Relaxed point defects in Mg3N2 (Ia-3)

Each is one defect in a periodic cell, named by the atoms that it adds and removes. Nearby atoms may have rearranged, and its site needn't be the most stable one. Unless it was free, the lattice is the bulk crystal's, which may come from another functional.

Co in place of one Mg atom (CoMg47N32, charge +1, atomic moments summing to 3.6 μB), loosely relaxed in r2SCAN:
80
Lattice="0 0 -9.9319 0 9.9319 0 9.9319 0 0" pbc="T T T"
Mg 3.588 1.322 -8.959
Mg 6.35 3.657 -8.969
Mg 1.392 6.278 -8.966
Mg 8.556 8.616 -8.962
Mg 6.287 0.971 -8.552
Mg 8.974 1.384 -8.62
Mg 0.979 3.577 -8.615
Mg 3.653 4.001 -8.554
Mg 8.617 5.936 -8.56
Mg 5.939 6.353 -8.623
Mg 4.004 8.554 -8.618
Mg 1.32 8.968 -8.553
N 4.966 2.484 -7.761
N 0.008 7.454 -7.761
N 7.137 4.972 -7.459
N 2.787 0.01 -7.441
N 7.777 0.005 -7.438
N 2.171 4.96 -7.448
N 0 2.482 -7.133
N 4.968 7.455 -7.139
Mg 1.317 0.994 -6.354
Mg 8.611 4.011 -6.368
Mg 3.651 5.937 -6.351
Mg 4.013 1.363 -6.287
Mg 5.932 3.592 -6.285
Mg 0.971 6.343 -6.284
Mg 8.946 8.537 -6.288
Mg 6.279 8.97 -6.348
Mg 8.534 1.343 -5.94
Mg 1.357 3.658 -5.924
Mg 6.349 6.287 -5.942
Mg 3.584 8.616 -5.939
N 4.955 0.004 -4.964
N 7.441 2.798 -4.974
N 4.961 4.967 -4.97
N 9.929 4.968 -4.972
N 2.477 7.147 -4.968
N 7.459 7.774 -4.965
N 0.028 0.07 -4.894
N 2.425 2.153 -4.915
Mg 6.333 1.317 -4.001
Mg 3.578 3.664 -3.981
Mg 8.554 6.274 -4.006
Mg 1.392 8.607 -3.984
Mg 8.971 3.571 -3.702
Mg 3.996 6.35 -3.657
Mg 5.927 8.557 -3.653
Mg 3.63 0.985 -3.583
Co 0.915 1.345 -3.649
Mg 6.282 3.994 -3.592
Mg 1.314 5.94 -3.59
Mg 8.603 8.949 -3.555
N 4.956 2.484 -2.8
N -0.001 7.456 -2.801
N 2.152 0.011 -2.504
N 7.133 0.004 -2.486
N 7.776 4.948 -2.488
N 2.793 4.972 -2.486
N 0.069 2.403 -2.281
N 4.964 7.453 -2.178
Mg 8.608 0.932 -1.375
Mg 1.345 4.01 -1.378
Mg 6.284 5.936 -1.387
Mg 3.661 8.962 -1.383
Mg 5.931 1.381 -1.323
Mg 4.009 3.589 -1.314
Mg 8.967 6.345 -1.324
Mg 0.958 8.539 -1.307
Mg 1.41 1.295 -0.972
Mg 8.521 3.675 -0.967
Mg 3.591 6.284 -0.972
Mg 6.347 8.615 -0.974
N 0.007 0.007 -0.011
N 4.965 0.005 -0.001
N 7.467 2.174 -0.015
N 2.48 2.788 -0.016
N 0.004 4.947 -0.018
N 4.969 4.967 -0.004
N 7.46 7.14 -0.011
N 2.484 7.771 -0.011

Co in place of one Mg atom (CoMg47N32, charge +3, atomic moments summing to 3.5 μB), relaxed in r2SCAN:
80
Lattice="0 0 -9.9319 0 9.9319 0 9.9319 0 0" pbc="T T T"
Mg 3.591 1.329 -8.969
Mg 6.334 3.664 -8.95
Mg 1.387 6.28 -8.96
Mg 8.557 8.619 -8.973
Mg 6.295 0.965 -8.564
Mg 8.979 1.388 -8.622
Mg 0.979 3.583 -8.616
Mg 3.654 4.007 -8.554
Mg 8.614 5.947 -8.558
Mg 5.94 6.353 -8.624
Mg 4.004 8.554 -8.618
Mg 1.321 8.965 -8.553
N 4.969 2.475 -7.758
N 0.009 7.463 -7.762
N 7.138 4.978 -7.459
N 2.783 0.023 -7.431
N 7.78 0.005 -7.434
N 2.172 4.953 -7.443
N 0.006 2.48 -7.129
N 4.964 7.463 -7.141
Mg 1.304 1.002 -6.385
Mg 8.6 4.021 -6.367
Mg 3.654 5.932 -6.351
Mg 4.067 1.31 -6.328
Mg 5.932 3.6 -6.281
Mg 0.974 6.35 -6.288
Mg 8.913 8.507 -6.311
Mg 6.273 8.963 -6.349
Mg 8.519 1.36 -5.96
Mg 1.325 3.687 -5.934
Mg 6.338 6.286 -5.944
Mg 3.577 8.603 -5.939
N 4.942 0.013 -4.959
N 7.443 2.796 -4.974
N 4.952 4.961 -4.965
N 9.924 4.974 -4.974
N 2.474 7.144 -4.97
N 7.461 7.781 -4.961
N 0.064 0.117 -4.831
N 2.31 2.147 -4.807
Mg 6.354 1.323 -3.999
Mg 8.554 6.27 -4.011
Mg 1.388 8.557 -3.985
Mg 3.582 3.689 -3.948
Co 1.032 1.278 -3.66
Mg 8.975 3.566 -3.722
Mg 3.989 6.356 -3.656
Mg 5.925 8.561 -3.655
Mg 3.694 0.977 -3.563
Mg 6.281 3.99 -3.598
Mg 1.313 5.92 -3.593
Mg 8.589 8.929 -3.532
N 4.945 2.48 -2.802
N 0.003 7.459 -2.802
N 2.117 0.033 -2.54
N 7.136 0.012 -2.487
N 7.782 4.938 -2.49
N 2.789 4.973 -2.481
N 0.179 2.351 -2.398
N 4.957 7.466 -2.185
Mg 8.602 0.922 -1.371
Mg 1.356 4.026 -1.364
Mg 6.275 5.941 -1.39
Mg 3.665 8.939 -1.359
Mg 5.933 1.388 -1.326
Mg 4.008 3.593 -1.306
Mg 8.964 6.349 -1.329
Mg 0.934 8.515 -1.285
Mg 3.59 6.279 -0.977
Mg 6.346 8.617 -0.979
Mg 1.413 1.301 -0.946
Mg 8.473 3.733 -0.923
N 0.011 0.019 -0.023
N 4.96 0.012 -0.009
N 7.478 2.185 -0.024
N 2.475 2.788 -0.014
N 0 4.945 -0.023
N 4.969 4.968 -0.006
N 7.46 7.145 -0.022
N 2.478 7.777 -0.018

Co in place of one Mg atom (CoMg47N32, charge -1, atomic moments summing to 2 μB), loosely relaxed in r2SCAN:
80
Lattice="0 0 -9.9319 0 9.9319 0 9.9319 0 0" pbc="T T T"
N 2.492 7.755 -9.925
N 0.007 9.931 -9.925
N 4.971 9.924 -9.927
Mg 3.583 1.312 -8.974
Mg 6.352 3.648 -8.975
Mg 1.389 6.285 -8.964
Mg 8.562 8.617 -8.964
Mg 6.293 0.971 -8.563
Mg 8.983 1.378 -8.615
Mg 0.979 3.579 -8.617
Mg 3.66 3.994 -8.553
Mg 8.622 5.933 -8.554
Mg 5.941 6.346 -8.622
Mg 4 8.55 -8.62
Mg 1.315 8.984 -8.54
N 4.994 2.488 -7.793
N 0.001 7.446 -7.766
N 2.182 4.982 -7.466
N 7.144 4.968 -7.458
N 2.806 9.93 -7.451
N 7.764 9.928 -7.454
N 0.006 2.49 -7.134
N 4.976 7.449 -7.146
Mg 8.623 3.996 -6.361
Mg 3.661 5.939 -6.351
Mg 4.051 1.38 -6.317
Mg 5.933 3.589 -6.284
Mg 0.974 6.353 -6.287
Mg 8.955 8.535 -6.282
Mg 6.287 8.97 -6.344
Mg 1.373 1.013 -6.245
Mg 8.583 1.315 -5.915
Mg 1.398 3.656 -5.926
Mg 6.356 6.285 -5.938
Mg 3.586 8.626 -5.938
N 2.638 2.261 -5.112
N 7.444 2.79 -4.973
N 0.003 4.98 -4.977
N 4.991 4.991 -4.965
N 2.488 7.141 -4.97
N 7.448 7.761 -4.963
N 0.012 9.874 -5.008
N 4.96 9.923 -4.975
Mg 6.297 1.313 -3.999
Mg 3.612 3.672 -4.026
Mg 8.559 6.285 -3.994
Mg 1.394 8.653 -3.988
Mg 9.012 3.561 -3.68
Mg 4.004 6.36 -3.655
Mg 3.491 1.032 -3.639
Mg 6.305 3.994 -3.591
Mg 1.321 5.951 -3.587
Mg 5.93 8.559 -3.649
Mg 8.627 8.986 -3.557
Co 0.449 1.204 -3.469
N 4.96 2.497 -2.795
N 0.004 7.438 -2.789
N 2.8 4.977 -2.488
N 7.767 4.968 -2.484
N 2.191 9.885 -2.47
N 7.093 9.923 -2.474
N 4.974 7.438 -2.171
N 9.921 2.513 -2.122
Mg 8.614 0.939 -1.392
Mg 1.329 4.006 -1.38
Mg 6.284 5.934 -1.388
Mg 3.665 8.962 -1.395
Mg 5.921 1.374 -1.325
Mg 4.001 3.59 -1.327
Mg 8.972 6.343 -1.319
Mg 0.974 8.561 -1.319
Mg 1.401 1.311 -1.042
Mg 8.541 3.65 -0.977
Mg 3.591 6.286 -0.97
Mg 6.344 8.611 -0.97
N 7.453 2.168 -0.006
N 2.49 2.795 -0.013
N 0.001 4.965 -0.001
N 4.972 4.969 -0.005
N 7.455 7.136 -0.002

Co in place of one Mg atom (CoMg47N32, charge -3), loosely relaxed in r2SCAN:
80
Lattice="0 0 -9.9319 0 9.9319 0 9.9319 0 0" pbc="T T T"
N 0.018 0 -9.913
N 0.006 4.98 -9.922
N 7.457 7.146 -9.931
N 2.506 7.74 -9.909
N 4.983 9.919 -9.911
Mg 3.583 1.31 -8.988
Mg 6.355 3.655 -8.983
Mg 1.38 6.292 -8.957
Mg 8.574 8.63 -8.968
Mg 6.301 0.981 -8.567
Mg 8.98 1.377 -8.625
Mg 0.985 3.583 -8.635
Mg 3.663 3.994 -8.562
Mg 8.632 5.945 -8.563
Mg 5.948 6.352 -8.625
Mg 3.998 8.564 -8.609
Mg 1.317 8.996 -8.535
N 4.993 2.496 -7.808
N 0.002 7.441 -7.767
N 2.818 0.009 -7.455
N 2.196 4.991 -7.47
N 7.149 4.987 -7.472
N 7.752 9.929 -7.451
N 0.009 2.51 -7.166
N 4.977 7.452 -7.156
Mg 8.607 3.989 -6.357
Mg 4.068 1.382 -6.327
Mg 5.908 3.615 -6.306
Mg 3.659 5.951 -6.343
Mg 0.978 6.364 -6.278
Mg 8.964 8.541 -6.291
Mg 6.29 8.975 -6.333
Mg 1.389 1.02 -6.208
Mg 1.375 3.654 -5.924
Mg 6.355 6.295 -5.94
Mg 3.584 8.637 -5.934
Mg 8.655 1.334 -5.825
N 2.687 2.308 -5.148
N 0.074 9.79 -5.101
N 7.367 2.821 -5.03
N 4.992 5.018 -4.969
N 9.926 4.993 -4.995
N 2.504 7.143 -4.965
N 7.448 7.752 -4.963
N 4.96 9.922 -4.977
Mg 6.304 1.321 -4.002
Mg 3.637 3.688 -4.029
Mg 8.568 6.274 -3.979
Mg 1.4 8.669 -3.969
Mg 9.075 3.408 -3.73
Mg 3.46 1.047 -3.645
Co 0.315 1.142 -3.579
Mg 6.329 4.001 -3.613
Mg 1.316 5.949 -3.596
Mg 4.002 6.362 -3.649
Mg 5.939 8.564 -3.644
Mg 8.668 9.048 -3.565
N 4.969 2.513 -2.783
N 0.019 7.412 -2.77
N 2.802 4.986 -2.488
N 7.752 4.974 -2.477
N 7.045 9.908 -2.461
N 2.265 9.854 -2.439
N 4.983 7.426 -2.167
N 0.038 2.562 -2.086
Mg 8.676 0.95 -1.499
Mg 1.326 4.012 -1.381
Mg 6.288 5.936 -1.386
Mg 3.692 8.949 -1.37
Mg 5.94 1.369 -1.324
Mg 4.004 3.602 -1.328
Mg 8.976 6.333 -1.317
Mg 0.974 8.595 -1.329
Mg 1.402 1.329 -1.132
Mg 8.574 3.635 -1.009
Mg 3.594 6.284 -0.972
Mg 6.35 8.615 -0.968
N 7.449 2.183 -0.011
N 2.513 2.8 -0.017
N 4.975 4.98 -0.002

Co in place of one Mg atom (CoMg47N32, charge -2, atomic moments summing to 1.3 μB), loosely relaxed in r2SCAN:
80
Lattice="0 0 -9.9319 0 9.9319 0 9.9319 0 0" pbc="T T T"
N 0.004 4.967 -9.926
N 7.458 7.14 -9.93
N 2.508 7.73 -9.9
N 0.015 9.921 -9.918
N 4.984 9.913 -9.904
Mg 3.577 1.305 -8.981
Mg 6.352 3.648 -8.979
Mg 8.57 8.622 -8.957
Mg 1.383 6.283 -8.949
Mg 6.298 0.977 -8.56
Mg 8.981 1.373 -8.617
Mg 0.983 3.576 -8.629
Mg 3.657 3.987 -8.558
Mg 8.627 5.94 -8.559
Mg 5.945 6.346 -8.623
Mg 3.996 8.556 -8.601
Mg 1.319 8.981 -8.533
N 4.988 2.49 -7.803
N 9.931 7.446 -7.754
N 2.189 4.983 -7.463
N 7.142 4.983 -7.467
N 2.803 0.004 -7.445
N 7.756 -0.001 -7.441
N 0.004 2.504 -7.158
N 4.977 7.45 -7.148
Mg 8.604 3.993 -6.361
Mg 4.058 1.381 -6.317
Mg 5.906 3.611 -6.299
Mg 3.654 5.951 -6.343
Mg 0.976 6.361 -6.276
Mg 8.96 8.55 -6.276
Mg 6.286 8.971 -6.331
Mg 1.376 1.029 -6.229
Mg 8.623 1.348 -5.857
Mg 1.373 3.653 -5.917
Mg 6.352 6.294 -5.937
Mg 3.585 8.632 -5.932
N 2.666 2.286 -5.128
N 7.366 2.813 -5.018
N 4.983 5.014 -4.966
N 9.921 4.999 -4.993
N 2.49 7.154 -4.961
N 7.451 7.758 -4.954
N 0.05 9.842 -5.041
N 4.956 9.919 -4.973
Mg 6.289 1.321 -3.999
Mg 3.625 3.679 -4.024
Mg 8.561 6.276 -3.982
Mg 1.399 8.674 -3.948
Mg 9.03 3.486 -3.726
Mg 3.473 1.033 -3.63
Co 0.248 1.228 -3.591
Mg 6.304 3.998 -3.608
Mg 1.311 5.956 -3.591
Mg 3.994 6.36 -3.646
Mg 5.93 8.563 -3.642
Mg 8.645 9.003 -3.543
N 4.961 2.503 -2.779
N 0.009 7.426 -2.765
N 2.79 4.98 -2.487
N 7.756 4.962 -2.484
N 7.064 9.911 -2.465
N 2.276 9.829 -2.425
N 4.988 7.42 -2.164
N 0.014 2.526 -2.125
Mg 8.644 0.934 -1.43
Mg 1.316 3.996 -1.389
Mg 6.286 5.927 -1.385
Mg 3.704 8.933 -1.36
Mg 5.928 1.363 -1.319
Mg 3.995 3.593 -1.326
Mg 8.972 6.331 -1.312
Mg 0.999 8.56 -1.307
Mg 1.403 1.301 -1.123
Mg 8.564 3.636 -1.002
Mg 3.594 6.272 -0.968
Mg 6.355 8.61 -0.965
N 7.453 2.175 -0.012
N 2.495 2.788 -0.023
N 4.972 4.968 -0.001

Co in place of one Mg atom (CoMg47N32, atomic moments summing to 2.8 μB), relaxed in r2SCAN:
80
Lattice="0 0 -9.9319 0 9.9319 0 9.9319 0 0" pbc="T T T"
N 4.969 9.931 -9.93
Mg 3.58 1.313 -8.964
Mg 6.347 3.654 -8.964
Mg 1.382 6.279 -8.957
Mg 8.555 8.619 -8.962
Mg 6.281 0.976 -8.556
Mg 8.964 1.378 -8.624
Mg 0.977 3.58 -8.624
Mg 3.654 3.994 -8.554
Mg 8.618 5.938 -8.561
Mg 5.94 6.348 -8.621
Mg 3.993 8.556 -8.617
Mg 1.314 8.966 -8.553
N 4.964 2.483 -7.756
N -0.001 7.451 -7.755
N 2.178 4.964 -7.45
N 7.144 4.97 -7.454
N 2.784 0.007 -7.443
N 7.754 0 -7.449
N -0.001 2.487 -7.147
N 4.965 7.451 -7.147
Mg 8.614 3.996 -6.355
Mg 1.31 0.986 -6.325
Mg 3.997 1.374 -6.283
Mg 5.935 3.59 -6.283
Mg 3.649 5.942 -6.346
Mg 0.973 6.348 -6.281
Mg 8.953 8.552 -6.282
Mg 6.277 8.964 -6.344
Mg 8.558 1.323 -5.936
Mg 1.365 3.655 -5.931
Mg 6.344 6.283 -5.942
Mg 3.583 8.62 -5.941
N 0 0.007 -4.961
N 4.957 0.002 -4.966
N 2.476 2.184 -4.963
N 7.443 2.786 -4.974
N 4.964 4.969 -4.969
N 9.93 4.973 -4.973
N 2.48 7.154 -4.963
N 7.45 7.758 -4.966
Mg 6.329 1.315 -3.996
Mg 3.586 3.661 -3.986
Mg 8.55 6.273 -3.995
Mg 1.378 8.642 -3.985
Co 0.961 1.378 -3.672
Mg 8.988 3.557 -3.682
Mg 3.993 6.35 -3.653
Mg 5.937 8.556 -3.654
Mg 3.615 0.986 -3.588
Mg 6.287 3.991 -3.593
Mg 1.313 5.952 -3.588
Mg 8.621 8.96 -3.58
N 4.962 2.485 -2.788
N 9.928 7.451 -2.788
N 7.142 0.002 -2.487
N 2.787 4.971 -2.484
N 7.76 4.958 -2.488
N 2.188 9.913 -2.476
N 0.02 2.467 -2.205
N 4.972 7.449 -2.178
Mg 8.627 0.963 -1.387
Mg 1.323 3.995 -1.382
Mg 6.282 5.936 -1.386
Mg 3.662 8.956 -1.378
Mg 5.939 1.376 -1.318
Mg 3.997 3.588 -1.313
Mg 8.96 6.343 -1.319
Mg 0.974 8.547 -1.309
Mg 1.388 1.312 -1.022
Mg 8.551 3.653 -0.99
Mg 3.592 6.279 -0.973
Mg 6.351 8.619 -0.975
N 0.003 -0.001 -0.007
N 7.455 2.182 -0.009
N 2.485 2.786 -0.01
N 0.001 4.961 -0.008
N 4.97 4.966 -0.002
N 7.451 7.143 -0.005
N 2.487 7.752 0.001

Co in place of one Mg atom (CoMg47N32, charge +2, atomic moments summing to 4.3 μB), loosely relaxed in r2SCAN:
80
Lattice="0 0 -9.9319 0 9.9319 0 9.9319 0 0" pbc="T T T"
Mg 3.587 1.328 -8.965
Mg 6.347 3.66 -8.968
Mg 1.39 6.278 -8.967
Mg 8.552 8.618 -8.969
Mg 6.289 0.97 -8.554
Mg 8.975 1.387 -8.621
Mg 0.977 3.58 -8.616
Mg 3.657 4.005 -8.553
Mg 8.613 5.935 -8.562
Mg 5.937 6.355 -8.624
Mg 4.006 8.557 -8.618
Mg 1.317 8.969 -8.549
N 4.963 2.481 -7.759
N 0.007 7.458 -7.764
N 7.135 4.972 -7.459
N 2.784 0.017 -7.433
N 7.784 0.008 -7.433
N 2.171 4.953 -7.444
N 0.008 2.476 -7.125
N 4.966 7.461 -7.138
Mg 1.302 0.984 -6.371
Mg 8.606 4.017 -6.367
Mg 3.654 5.935 -6.355
Mg 6.278 8.97 -6.352
Mg 4.034 1.341 -6.305
Mg 5.933 3.592 -6.285
Mg 0.97 6.344 -6.29
Mg 8.929 8.52 -6.299
Mg 8.526 1.354 -5.943
Mg 1.339 3.672 -5.928
Mg 6.345 6.286 -5.944
Mg 3.581 8.609 -5.94
N 4.952 0.009 -4.962
N 7.444 2.802 -4.973
N 4.954 4.96 -4.971
N 9.93 4.971 -4.972
N 2.475 7.143 -4.972
N 7.461 7.778 -4.965
N 0.039 0.103 -4.849
N 2.364 2.134 -4.843
Mg 6.358 1.32 -4
Mg 3.583 3.678 -3.962
Mg 8.553 6.271 -4.008
Mg 1.385 8.574 -3.999
Mg 8.977 3.564 -3.708
Mg 3.996 6.353 -3.66
Mg 5.931 8.556 -3.654
Mg 3.697 0.972 -3.57
Co 1.025 1.308 -3.645
Mg 6.285 3.996 -3.596
Mg 1.315 5.927 -3.591
Mg 8.593 8.944 -3.541
N 4.954 2.48 -2.805
N 0.006 7.462 -2.805
N 2.123 0.047 -2.538
N 7.13 0.007 -2.486
N 7.779 4.947 -2.491
N 2.795 4.974 -2.485
N 0.095 2.369 -2.327
N 4.955 7.463 -2.183
Mg 8.604 0.93 -1.379
Mg 1.35 4.021 -1.377
Mg 6.28 5.94 -1.389
Mg 3.661 8.951 -1.371
Mg 5.934 1.386 -1.322
Mg 4.011 3.59 -1.311
Mg 8.961 6.345 -1.328
Mg 0.931 8.522 -1.289
Mg 8.504 3.689 -0.958
Mg 3.59 6.285 -0.974
Mg 6.347 8.616 -0.975
Mg 1.396 1.308 -0.946
N 0.009 0.012 -0.017
N 4.957 0.011 -0.008
N 7.471 2.173 -0.017
N 2.476 2.792 -0.018
N 0.003 4.945 -0.023
N 4.966 4.969 -0.007
N 7.459 7.141 -0.014
N 2.476 7.783 -0.019

Co in place of one Mg atom (CoMg47N32, charge +3), loosely relaxed in HSE06:
80
Lattice="0 0 -9.9319 0 9.9319 0 9.9319 0 0" pbc="T T T"
N 4.96 4.965 -9.926
Mg 3.584 1.325 -8.96
Mg 1.382 6.273 -8.965
Mg 8.554 8.616 -8.987
Mg 6.321 3.652 -8.936
Mg 6.293 0.957 -8.552
Mg 8.975 1.383 -8.61
Mg 0.968 3.571 -8.604
Mg 8.605 5.93 -8.561
Mg 5.933 6.351 -8.616
Mg 3.997 8.556 -8.607
Mg 3.644 4.002 -8.54
Mg 1.312 8.968 -8.544
N 0.005 7.447 -7.77
N 4.957 2.467 -7.746
N 7.128 4.972 -7.451
N 2.773 0.021 -7.415
N 2.159 4.94 -7.433
N 7.791 9.924 -7.415
N 0.004 2.471 -7.119
N 4.956 7.457 -7.131
Mg 1.297 0.998 -6.373
Mg 8.589 4.014 -6.363
Mg 4.079 1.286 -6.323
Mg 5.921 3.588 -6.268
Mg 3.642 5.923 -6.343
Mg 0.966 6.337 -6.284
Mg 8.861 8.437 -6.346
Mg 6.26 8.965 -6.336
Mg 8.525 1.359 -5.935
Mg 1.302 3.675 -5.91
Mg 6.327 6.278 -5.933
Mg 3.57 8.59 -5.927
N 4.949 0.004 -4.952
N 7.435 2.793 -4.969
N 4.935 4.948 -4.956
N 9.912 4.971 -4.969
N 2.46 7.137 -4.964
N 7.465 7.78 -4.953
N 0.101 0.207 -4.716
N 2.269 2.104 -4.731
Mg 6.365 1.317 -3.988
Mg 8.549 6.261 -4.004
Mg 1.372 8.545 -3.984
Mg 3.577 3.678 -3.92
Mg 8.965 3.556 -3.72
Mg 3.98 6.352 -3.653
Mg 3.724 0.975 -3.562
Co 1.073 1.271 -3.632
Mg 6.277 3.984 -3.589
Mg 1.303 5.913 -3.585
Mg 5.924 8.555 -3.647
Mg 8.591 8.935 -3.514
N 4.954 2.478 -2.788
N 9.926 7.452 -2.798
N 2.074 0.097 -2.597
N 7.128 0 -2.476
N 0.196 2.257 -2.474
N 7.783 4.924 -2.482
N 2.784 4.972 -2.471
N 4.947 7.464 -2.181
Mg 8.597 0.914 -1.368
Mg 1.367 4.026 -1.352
Mg 6.271 5.933 -1.385
Mg 3.67 8.943 -1.357
Mg 5.931 1.381 -1.315
Mg 4.012 3.586 -1.291
Mg 8.961 6.339 -1.329
Mg 0.9 8.516 -1.282
Mg 3.585 6.282 -0.971
Mg 6.341 8.612 -0.968
Mg 1.401 1.296 -0.924
Mg 8.427 3.741 -0.894
N 0.006 0.018 -0.014
N 4.949 0.01 -0.002
N 7.473 2.173 -0.013
N 2.466 2.783 -0.005
N 9.927 4.922 -0.029
N 7.458 7.136 -0.02
N 2.463 7.794 -0.032

Co in place of one Mg atom (CoMg47N32, charge +2, atomic moments summing to 4.4 μB), relaxed in HSE06:
80
Lattice="0 0 -9.9319 0 9.9319 0 9.9319 0 0" pbc="T T T"
Mg 3.589 1.326 -8.964
Mg 6.344 3.659 -8.962
Mg 1.385 6.278 -8.967
Mg 8.553 8.62 -8.968
Mg 6.291 0.972 -8.557
Mg 8.972 1.388 -8.621
Mg 0.976 3.581 -8.617
Mg 3.656 4.005 -8.552
Mg 8.615 5.937 -8.568
Mg 5.94 6.355 -8.625
Mg 4 8.561 -8.617
Mg 1.317 8.968 -8.551
N 4.961 2.478 -7.754
N 0.007 7.459 -7.759
N 7.139 4.976 -7.46
N 2.779 0.022 -7.431
N 7.78 0.009 -7.431
N 2.171 4.952 -7.444
N 0.009 2.48 -7.132
N 4.964 7.462 -7.143
Mg 1.299 0.989 -6.374
Mg 8.604 4.016 -6.368
Mg 3.652 5.936 -6.351
Mg 4.035 1.338 -6.302
Mg 5.932 3.596 -6.285
Mg 0.971 6.345 -6.289
Mg 8.926 8.524 -6.297
Mg 6.275 8.969 -6.347
Mg 8.529 1.356 -5.946
Mg 1.335 3.674 -5.926
Mg 6.342 6.287 -5.944
Mg 3.581 8.608 -5.94
N 4.951 0.012 -4.962
N 7.443 2.798 -4.978
N 4.952 4.961 -4.967
N 9.926 4.974 -4.976
N 2.473 7.148 -4.97
N 7.464 7.779 -4.962
N 0.046 0.122 -4.829
N 2.35 2.136 -4.828
Mg 6.361 1.321 -3.998
Mg 3.584 3.677 -3.955
Mg 8.553 6.271 -4.01
Mg 1.38 8.569 -3.995
Mg 8.974 3.566 -3.717
Mg 3.99 6.353 -3.658
Mg 5.929 8.557 -3.656
Mg 3.709 0.976 -3.569
Co 1.039 1.296 -3.642
Mg 6.285 3.994 -3.599
Mg 1.312 5.925 -3.593
Mg 8.595 8.946 -3.538
N 4.958 2.482 -2.798
N 0.002 7.46 -2.803
N 7.132 0.004 -2.485
N 2.124 0.054 -2.544
N 7.783 4.941 -2.493
N 2.789 4.972 -2.484
N 0.112 2.355 -2.359
N 4.957 7.463 -2.184
Mg 8.607 0.933 -1.381
Mg 1.352 4.012 -1.377
Mg 6.282 5.935 -1.392
Mg 3.663 8.948 -1.367
Mg 5.937 1.384 -1.321
Mg 4.009 3.59 -1.307
Mg 8.964 6.34 -1.33
Mg 0.926 8.524 -1.289
Mg 8.512 3.683 -0.966
Mg 3.59 6.282 -0.977
Mg 6.346 8.618 -0.974
Mg 1.395 1.305 -0.939
N 0.008 0.015 -0.015
N 4.956 0.011 -0.009
N 7.472 2.179 -0.02
N 2.476 2.786 -0.012
N 0.005 4.939 -0.029
N 4.967 4.969 -0.005
N 7.461 7.144 -0.021
N 2.474 7.78 -0.023

Co in place of one Mg atom (CoMg47N32, charge +1, atomic moments summing to 3.6 μB), relaxed in HSE06:
80
Lattice="0 0 -9.9319 0 9.9319 0 9.9319 0 0" pbc="T T T"
Mg 3.59 1.32 -8.958
Mg 6.348 3.655 -8.966
Mg 1.389 6.278 -8.966
Mg 8.555 8.618 -8.962
Mg 6.288 0.971 -8.553
Mg 8.973 1.385 -8.62
Mg 0.977 3.579 -8.616
Mg 3.655 4.001 -8.553
Mg 8.618 5.935 -8.564
Mg 5.941 6.352 -8.624
Mg 4 8.557 -8.619
Mg 1.318 8.967 -8.553
N 4.965 2.482 -7.756
N 0.005 7.455 -7.757
N 7.141 4.972 -7.459
N 2.783 0.013 -7.441
N 7.776 0.007 -7.436
N 2.173 4.959 -7.448
N 0.001 2.484 -7.138
N 4.968 7.456 -7.144
Mg 1.314 0.995 -6.357
Mg 8.611 4.009 -6.367
Mg 3.652 5.938 -6.35
Mg 4.006 1.367 -6.281
Mg 5.934 3.593 -6.284
Mg 0.971 6.344 -6.286
Mg 8.951 8.544 -6.284
Mg 6.278 8.971 -6.345
Mg 8.539 1.345 -5.94
Mg 1.357 3.659 -5.924
Mg 6.347 6.287 -5.942
Mg 3.583 8.616 -5.941
N 4.953 0.005 -4.963
N 7.442 2.795 -4.973
N 4.96 4.965 -4.969
N 9.928 4.972 -4.975
N 2.477 7.148 -4.968
N 7.462 7.774 -4.964
N 0.032 0.08 -4.884
N 2.416 2.153 -4.909
Mg 6.335 1.317 -3.999
Mg 3.577 3.661 -3.979
Mg 8.554 6.276 -4.006
Mg 1.39 8.604 -3.985
Mg 8.97 3.575 -3.704
Mg 3.994 6.349 -3.657
Mg 5.927 8.558 -3.655
Mg 3.632 0.984 -3.583
Co 0.922 1.339 -3.645
Mg 6.28 3.992 -3.593
Mg 1.313 5.937 -3.591
Mg 8.605 8.951 -3.553
N 4.957 2.482 -2.796
N 9.931 7.455 -2.8
N 2.149 0.013 -2.505
N 7.135 0.002 -2.485
N 7.777 4.946 -2.49
N 2.79 4.972 -2.485
N 0.078 2.399 -2.298
N 4.965 7.453 -2.18
Mg 8.611 0.935 -1.377
Mg 1.346 4.005 -1.378
Mg 6.285 5.934 -1.389
Mg 3.658 8.961 -1.383
Mg 5.932 1.38 -1.322
Mg 4.007 3.589 -1.314
Mg 8.968 6.343 -1.325
Mg 0.955 8.539 -1.306
Mg 1.409 1.295 -0.966
Mg 8.53 3.668 -0.974
Mg 3.592 6.284 -0.973
Mg 6.346 8.616 -0.973
N 0.006 0.009 -0.009
N 4.964 0.006 -0.002
N 7.469 2.176 -0.017
N 2.48 2.787 -0.011
N 0.005 4.944 -0.022
N 4.97 4.967 -0.005
N 7.46 7.141 -0.014
N 2.481 7.768 -0.012
